Relaxed surfaces of Mg8SrCd15S24 (P1)

Miller indices refer to the conventional cell with roughly a = 9.7 Å, b = 12.3 Å, c = 9.7 Å, alpha = 90.0°, beta = 93.8°, gamma = 90.0°. A slab's termination, or an adsorbate's site, needn't be the most stable one. Unless it was free, the lattice is the bulk crystal's, which may come from another functional.

A (010) slab (15 Cd, 8 Mg, 24 S and 1 Sr atoms), relaxed in r2SCAN with the first 16 atoms held:
48
Lattice="9.802 0 0 -0.6956 9.7743 0 0 0 25.8057" pbc="T T F"
S 3.503 0.096 11.532
S 7.519 1.038 11.736
Cd 5.129 8.899 11.737
Cd 6.327 3.304 11.797
Cd 0.481 4.098 11.771
S 8.01 5.229 11.756
S 2.312 5.882 11.779
Cd 1.02 8.076 11.752
Cd 8.804 0.812 13.922
Sr 3.045 1.53 13.906
Cd 3.716 5.76 13.921
Cd 7.737 6.549 13.927
S 0.546 2.832 13.957
S 5.03 3.585 13.962
S 5.43 7.661 13.958
S -0.271 8.434 13.959
S 3.423 0.365 7.533
S 7.984 5.216 7.648
S 7.642 0.977 7.669
S 2.398 5.874 7.681
Cd 4.977 9.371 8.144
Cd 6.729 3.188 8.188
Cd 0.453 4.481 8.184
Cd 1.506 8.11 8.155
Mg 3.127 1.59 9.604
Mg 8.933 0.775 9.708
Mg 3.684 5.644 9.718
Mg 7.674 6.517 9.663
S 5.401 7.417 9.696
S -0.476 8.343 9.719
S 0.854 2.549 9.773
S 4.774 3.436 9.769
S 7.371 1.021 16.009
Mg 6.346 3.273 16.024
Mg 0.447 4.121 16.035
S 8.008 5.1 16.007
S 2.169 5.89 15.951
Mg 1.047 8.07 16.087
Mg 5.059 8.93 16.102
S 3.48 0.009 16.254
Cd 9.361 0.772 17.55
Cd 4.101 5.653 17.561
Cd 7.608 6.959 17.649
Cd 3.092 2.042 17.682
S 0.797 2.823 18.056
S 5.049 3.453 18.073
S -0.241 8.339 18.118
S 5.338 7.677 18.152

A (11-1) slab (30 Cd, 16 Mg, 48 S and 2 Sr atoms), relaxed in r2SCAN with the first 32 atoms held:
96
Lattice="13.359 0 0 -6.6781 14.3464 0 0 0 25.8917" pbc="T T F"
S 2.604 4.168 11.795
S 9.135 3.874 11.858
Cd 6.604 4.107 11.895
Cd 0.048 4.163 11.886
Cd 3.384 6.598 11.928
Sr 9.872 6.586 11.909
S -4.123 11.304 11.854
S 2.534 11.346 11.918
Cd -0.019 11.356 11.896
Cd 6.676 11.356 11.896
Cd 3.332 13.762 11.929
S -0.63 6.609 11.98
S 5.986 6.612 11.969
Cd -3.356 13.737 11.96
S -0.799 13.786 11.97
S 5.891 13.784 11.972
S -0.797 2.902 13.949
Cd 3.326 2.965 13.911
Mg 0.004 0.582 13.994
Mg 6.661 0.578 14.001
S 5.879 2.91 14.023
Cd 10.007 2.872 14.005
Mg 0.07 7.778 14
S 2.522 7.807 14.006
S -0.782 10.091 13.98
S 5.879 10.128 13.983
Cd -3.336 10.154 14
Cd 3.335 10.211 14.029
S 9.113 0.497 14.057
S 2.464 0.56 14.064
Mg 6.614 7.795 14.062
S 9.033 7.847 14.282
S 2.466 4.031 7.741
S -0.703 6.619 7.684
S 5.892 6.588 7.655
S -4.186 11.342 7.725
S -0.728 13.802 7.685
S 5.926 13.814 7.672
S 9.172 4.063 7.784
S 2.47 11.19 7.799
Cd 10.275 6.226 8.1
Mg 0.204 4.495 8.218
Mg 6.892 4.512 8.213
Cd 3.55 6.168 8.224
Mg 0.203 11.69 8.232
Mg 6.899 11.722 8.213
Cd 3.594 13.316 8.21
Cd -3.087 13.458 8.237
S 9.15 7.952 9.534
Mg 3.302 2.972 9.748
Cd 6.597 7.827 9.719
Mg -3.382 10.233 9.71
Cd -0.057 0.618 9.796
Cd 6.654 0.612 9.802
S 9.221 0.592 9.823
Mg 9.975 2.916 9.766
S -0.907 3.042 9.797
S 5.768 3.021 9.751
Cd 0.014 7.796 9.795
S -0.901 10.208 9.795
Mg 3.293 10.184 9.842
S 5.77 10.254 9.782
S 2.516 0.662 9.9
S 2.586 7.835 9.856
S 2.531 4.308 15.9
S 5.753 13.769 15.94
S 9.238 4.243 16.034
Cd -0.008 4.255 15.979
Mg 3.309 6.598 15.996
S 5.778 6.618 16.024
S -0.904 6.651 15.956
S -4.105 11.47 16.046
S -0.859 13.819 16.015
Cd -0.053 11.4 16.098
S 2.528 11.39 16.125
Cd 6.69 11.384 16.09
Mg 3.283 13.735 16.105
Mg -3.329 13.826 16.142
Cd 6.617 4.187 16.155
Mg 9.985 6.589 16.18
Cd 0.274 0.847 17.593
Cd 7.001 8.122 17.641
Cd 0.253 8.153 17.625
Cd 6.928 1.052 17.666
Cd 10.379 2.679 17.652
Cd 3.642 9.741 17.679
Cd -3.095 9.83 17.661
S 9.299 0.532 18.137
S 2.585 7.556 18.123
S 2.572 0.401 18.218
S -0.586 3.115 18.191
S 5.963 10.274 18.242
S 5.913 3.166 18.32
S 9.318 7.64 18.263
S -0.749 10.294 18.258
Sr 3.071 3.153 18.446

A (10-1) slab (30 Cd, 16 Mg, 48 S and 2 Sr atoms), relaxed in r2SCAN with the first 48 atoms held:
96
Lattice="12.4249 0 0 -0.0039 13.359 0 0 0 27.5546" pbc="T T F"
S 6.253 0.895 11.269
S 6.202 7.579 11.342
Cd 2.011 10.033 11.323
Mg 6.237 10.031 11.281
S 1.978 0.798 11.387
S 10.414 0.789 11.406
Mg 6.288 3.347 11.414
Cd 10.373 3.348 11.38
S 2.02 7.48 11.447
S 10.413 7.479 11.404
Cd 10.365 10.036 11.419
Cd 1.979 3.352 11.45
S 4.196 10.916 12.234
Cd 4.164 0.088 12.481
S 4.199 4.054 12.515
S 8.204 10.803 12.545
Cd 8.274 0.003 12.554
S 8.274 4.146 12.578
Cd 4.161 6.613 12.557
Cd 8.272 6.698 12.554
Mg 12.415 6.698 12.594
Mg 12.412 13.355 12.585
S 12.373 4.246 12.683
S 0.005 10.895 12.657
S 12.394 0.894 14.872
Mg 12.382 3.34 14.946
S 0.001 7.565 14.893
Sr 4.146 10.165 14.95
S 4.201 0.692 14.989
S 8.253 0.801 14.976
Cd 4.168 3.294 14.961
Cd 8.347 3.345 14.974
S 4.202 7.308 15.001
S 8.217 7.461 14.992
Cd 8.281 10.016 14.978
Mg 12.358 10.022 14.961
S 1.997 4.074 16.06
Cd 2.038 6.629 16.142
Cd 10.369 6.71 16.141
S 10.385 10.808 16.132
Cd 10.366 13.357 16.149
Cd 1.995 0.074 16.178
Mg 6.272 0.065 16.21
S 6.254 4.157 16.156
S 10.431 4.152 16.174
Mg 6.225 6.609 16.165
S 1.771 10.902 16.262
S 6.425 11.005 16.375
Sr 4.174 3.668 7.504
S 0.009 0.741 7.646
S 12.417 7.479 7.625
S 8.225 0.603 7.721
S 4.237 0.874 7.724
S 8.228 7.366 7.698
S 4.205 7.123 7.831
Mg 0.015 9.731 8.237
Mg 12.354 2.961 8.348
Cd 8.292 9.698 8.302
Cd 8.311 2.899 8.415
Cd 4.137 9.52 8.351
Cd 10.379 0.042 8.906
Mg 6.153 0.051 8.899
Cd 2.157 0.151 8.852
Cd 10.364 6.766 8.891
S 2.055 10.814 8.868
S 1.862 4.138 9.037
S 10.388 4.154 8.963
Cd 1.94 6.703 8.991
Mg 6.322 6.691 9.032
S 10.422 10.806 8.977
S 6.185 10.859 8.956
S 6.379 4.25 9.162
S 6.232 7.552 18.436
S 6.224 0.889 18.51
Mg 6.227 3.376 18.539
S 2.016 0.812 18.62
S 10.405 0.776 18.582
Cd 2.05 3.423 18.59
S 2.003 7.477 18.559
S 10.411 7.496 18.577
Cd 10.369 3.386 18.665
Mg 6.289 10.044 18.655
Cd 1.989 10.089 18.71
Cd 10.361 10.111 18.655
Cd 4.153 6.347 19.15
Cd 8.291 6.319 19.173
Cd 4.151 12.991 19.163
Cd 8.265 12.965 19.2
Mg 12.416 6.362 19.268
Mg -0.003 13.021 19.28
S 4.213 4.013 19.73
S 8.209 3.998 19.794
S 4.209 10.659 19.76
S 0.012 4.114 19.879
S 8.254 10.668 19.926
S 12.382 10.796 19.985
